Relaxed crystal structures

Er2CuGe4O12 (P-1), relaxed in PBE:
{"group": "P-1", "cell": {"a": 4.999, "b": 7.242, "c": 7.972, "alpha": 66.36, "beta": 86.84, "gamma": 76.68}, "sites": [["Er", "2i", 0.0458, 0.7698, 0.4504], ["Cu", "1a", 0, 0, 0], ["Ge", "2i", 0.4162, 0.3837, 0.7955], ["Ge", "2i", 0.4602, 0.1674, 0.2273], ["O", "2i", 0.2002, 0.4257, 0.6122], ["O", "2i", 0.2235, 0.0664, 0.3909], ["O", "2i", 0.2463, 0.0081, 0.7956], ["O", "2i", 0.2596, 0.7794, 0.195], ["O", "2i", 0.268, 0.3144, 0.0136], ["O", "2i", 0.4165, 0.6586, 0.702]]}

Li6CuO2(O2)4 (Cm), relaxed in PBE:
{"group": "Cm", "cell": {"a": 5.613, "b": 2.9, "c": 19.673, "beta": 98.87}, "sites": [["Cu", "2a", 0, 0, 0], ["O", "2a", 0.5668, 0, 0.0623], ["Li", "2a", 0.3006, 0, 0.1212], ["O", "2a", 0.0045, 0, 0.1833], ["O", "2a", 0.0408, 0, 0.2513], ["Li", "2a", 0.3911, 0, 0.3081], ["O", "2a", 0.7796, 0, 0.3689], ["Li", "2a", 0.1231, 0, 0.4095], ["O", "2a", 0.8232, 0, 0.4476], ["Li", "2a", 0.4935, 0, 0.5117], ["O", "2a", 0.205, 0, 0.5653], ["O", "2a", 0.2438, 0, 0.6342], ["Li", "2a", 0.5964, 0, 0.6889], ["O", "2a", 0.9577, 0, 0.7492], ["O", "2a", 0.9953, 0, 0.817], ["Li", "2a", 0.6996, 0, 0.8789], ["O", "2a", 0.4333, 0, 0.9377]]}

Li7CuO5(O2)3 (Cm), relaxed in PBE:
{"group": "Cm", "cell": {"a": 5.847, "b": 2.902, "c": 20.912, "beta": 99.09}, "sites": [["Cu", "2a", 0, 0, 0], ["O", "2a", 0.5665, 0, 0.0586], ["Li", "2a", 0.3021, 0, 0.1131], ["O", "2a", 0.9999, 0, 0.1707], ["O", "2a", 0.0351, 0, 0.235], ["Li", "2a", 0.3777, 0, 0.2858], ["O", "2a", 0.7914, 0, 0.345], ["Li", "2a", 0.1339, 0, 0.3837], ["O", "2a", 0.8406, 0, 0.4183], ["Li", "2a", 0.4943, 0, 0.4821], ["O", "2a", 0.2076, 0, 0.5289], ["O", "2a", 0.1179, 0, 0.5857], ["O", "2a", 0.2722, 0, 0.6421], ["Li", "2a", 0.614, 0, 0.6901], ["O", "2a", 1.0185, 0, 0.7524], ["Li", "2a", 0.3553, 0, 0.7903], ["O", "2a", 0.0614, 0, 0.8251], ["Li", "2a", 0.6944, 0, 0.8893], ["O", "2a", 0.4318, 0, 0.9414]]}

Li7CuO5(O2)3 (Cm), relaxed in PBE:
{"group": "Cm", "cell": {"a": 5.753, "b": 2.881, "c": 22.685, "beta": 103.38}, "sites": [["Cu", "2a", 0, 0, 0], ["O", "2a", 0.5965, 0, 0.0574], ["Li", "2a", 0.3287, 0, 0.094], ["Li", "2a", 0.6971, 0, 0.1657], ["O", "2a", 0.3999, 0, 0.1816], ["Li", "2a", 0.0537, 0, 0.2383], ["O", "2a", 0.7872, 0, 0.296], ["O", "2a", 0.8444, 0, 0.3553], ["Li", "2a", 0.2374, 0, 0.4109], ["O", "2a", 0.5975, 0, 0.4566], ["O", "2a", 0.6527, 0, 0.5174], ["Li", "2a", 0.3733, 0, 0.5672], ["O", "2a", 0.0934, 0, 0.6177], ["O", "2a", 0.148, 0, 0.6783], ["Li", "2a", 0.5112, 0, 0.725], ["O", "2a", 0.8935, 0, 0.7792], ["O", "2a", 0.9501, 0, 0.8387], ["Li", "2a", 0.6632, 0, 0.8949], ["O", "2a", 0.4092, 0, 0.9446]]}
